Relaxed structures from a DFT study of these cases:
- Sn in place of one Ta atom in the top plane of the Ta(110) surface
- Sn in place of one Ta atom 2.2 Å below the Ta(110) surface
- Sn in place of one Ta atom 4.6 Å below the Ta(110) surface

They can include metastable forms, forms that only their symmetry keeps from distorting, and reference structures, such as a clean host or a free molecule. Many lattices were held, and may come from another functional. Learned potentials proposed many of the starting structures, and made any amorphous part.

A slab (1 Sn and 47 Ta atoms), relaxed in rev-vdW-DF2 with the first 16 atoms held:
48
Lattice="8.0841 0 0 -2.6947 7.6218 0 0 0 25.2" pbc="T T F"
Ta 4.042 0 5.5
Ta 6.737 0.953 5.5
Ta 1.347 1.906 5.5
Ta 4.042 2.858 5.5
Ta -1.347 3.811 5.5
Ta 1.347 4.764 5.5
Ta 4.042 5.716 5.5
Ta -1.347 6.669 5.5
Ta 0 0 7.834
Ta 2.695 0.953 7.834
Ta 5.389 1.906 7.834
Ta 0 2.858 7.834
Ta 2.695 3.811 7.834
Ta 5.389 4.764 7.834
Ta 0 5.716 7.834
Ta 2.695 6.669 7.834
Ta 1.345 1.908 10.149
Ta -1.345 3.81 10.149
Ta 4.041 0.002 10.153
Ta 6.734 0.95 10.152
Ta 4.042 2.859 10.158
Ta 1.35 4.768 10.152
Ta 4.044 5.716 10.153
Ta -1.347 6.67 10.158
Ta 0.001 0.013 12.505
Ta 2.702 0.949 12.482
Ta 5.4 1.912 12.505
Ta 0.001 2.86 12.514
Ta 2.686 3.808 12.505
Ta 5.383 4.77 12.482
Ta -0.001 5.707 12.505
Ta 2.695 6.671 12.49
Ta 1.347 1.908 14.804
Ta 4.042 2.861 14.807
Ta -1.347 3.814 14.803
Ta -1.347 6.672 14.807
Ta 4.031 0.011 14.854
Ta 6.726 0.94 14.853
Ta 1.358 4.782 14.853
Ta 4.054 5.711 14.854
Ta 2.622 1.007 17.096
Ta 5.28 1.857 17.053
Ta 2.803 3.864 17.053
Ta 5.462 4.715 17.096
Ta 0.011 5.839 17.053
Ta 2.695 6.671 17.121
Ta 5.378 7.505 17.053
Sn -0.003 2.862 17.45

A slab (1 Sn and 47 Ta atoms), relaxed in rev-vdW-DF2 with the first 16 atoms held:
48
Lattice="8.0841 0 0 -2.6947 7.6218 0 0 0 25.2" pbc="T T F"
Ta 4.042 0 5.5
Ta 6.737 0.953 5.5
Ta 1.347 1.906 5.5
Ta 4.042 2.858 5.5
Ta -1.347 3.811 5.5
Ta 1.347 4.764 5.5
Ta 4.042 5.716 5.5
Ta -1.347 6.669 5.5
Ta 0 0 7.834
Ta 2.695 0.953 7.834
Ta 5.389 1.906 7.834
Ta 0 2.858 7.834
Ta 2.695 3.811 7.834
Ta 5.389 4.764 7.834
Ta 0 5.716 7.834
Ta 2.695 6.669 7.834
Ta 1.347 1.904 10.146
Ta 6.713 3.826 10.138
Ta 4.041 5.716 10.146
Ta 1.37 7.605 10.138
Ta 6.742 0.957 10.165
Ta 4.035 2.852 10.165
Ta 1.344 4.755 10.165
Ta -1.346 6.676 10.165
Ta 2.731 0.924 12.42
Ta -0.04 2.883 12.42
Ta 0.002 0.002 12.51
Ta 5.388 1.903 12.502
Ta 2.69 3.804 12.51
Ta 5.381 4.766 12.518
Ta -0.002 5.714 12.503
Ta 2.7 6.662 12.518
Ta 4.015 0.015 14.838
Sn 1.345 1.903 14.791
Ta -1.325 3.791 14.838
Ta 6.687 0.937 14.869
Ta 4.088 2.869 14.869
Ta 1.342 4.81 14.869
Ta 4.04 5.714 14.864
Ta -1.346 6.617 14.869
Ta 5.387 1.903 17.126
Ta 2.692 3.807 17.107
Ta 5.387 4.761 17.079
Ta -0.002 5.714 17.126
Ta 2.692 6.667 17.08
Ta 5.388 7.62 17.107
Ta 2.745 0.913 17.151
Ta -0.054 2.893 17.15

A slab (1 Sn and 47 Ta atoms), relaxed in rev-vdW-DF2 with the first 16 atoms held:
48
Lattice="8.0841 0 0 -2.6947 7.6218 0 0 0 25.2" pbc="T T F"
Ta 4.042 0 5.5
Ta 6.737 0.953 5.5
Ta 1.347 1.906 5.5
Ta 4.042 2.858 5.5
Ta -1.347 3.811 5.5
Ta 1.347 4.764 5.5
Ta 4.042 5.716 5.5
Ta -1.347 6.669 5.5
Ta 0 0 7.834
Ta 2.695 0.953 7.834
Ta 5.389 1.906 7.834
Ta 0 2.858 7.834
Ta 2.695 3.811 7.834
Ta 5.389 4.764 7.834
Ta 0 5.716 7.834
Ta 2.695 6.669 7.834
Ta 6.763 0.933 10.095
Ta 4.015 2.876 10.095
Ta 1.347 1.905 10.154
Ta -1.343 3.817 10.157
Ta 1.348 4.762 10.177
Ta 4.042 5.716 10.154
Ta -1.349 6.669 10.177
Ta 1.342 7.614 10.157
Ta 8.056 0.017 12.512
Ta 2.615 0.931 12.514
Sn 5.389 1.904 12.519
Ta 0.078 2.877 12.514
Ta 2.72 3.791 12.512
Ta 5.381 4.844 12.514
Ta -0.001 5.715 12.515
Ta 2.7 6.587 12.514
Ta 4.042 0.001 14.849
Ta 6.733 3.805 14.849
Ta 1.344 4.762 14.845
Ta -1.348 6.666 14.845
Ta 6.761 0.932 14.945
Ta 1.346 1.903 14.864
Ta 4.014 2.874 14.945
Ta 4.04 5.714 14.864
Ta 2.705 0.949 17.095
Ta 5.387 1.902 17.117
Ta -0.016 2.855 17.095
Ta 2.647 3.839 17.132
Ta 5.392 4.748 17.095
Ta -0.003 5.713 17.126
Ta 2.687 6.678 17.095
Ta -2.653 7.587 17.132
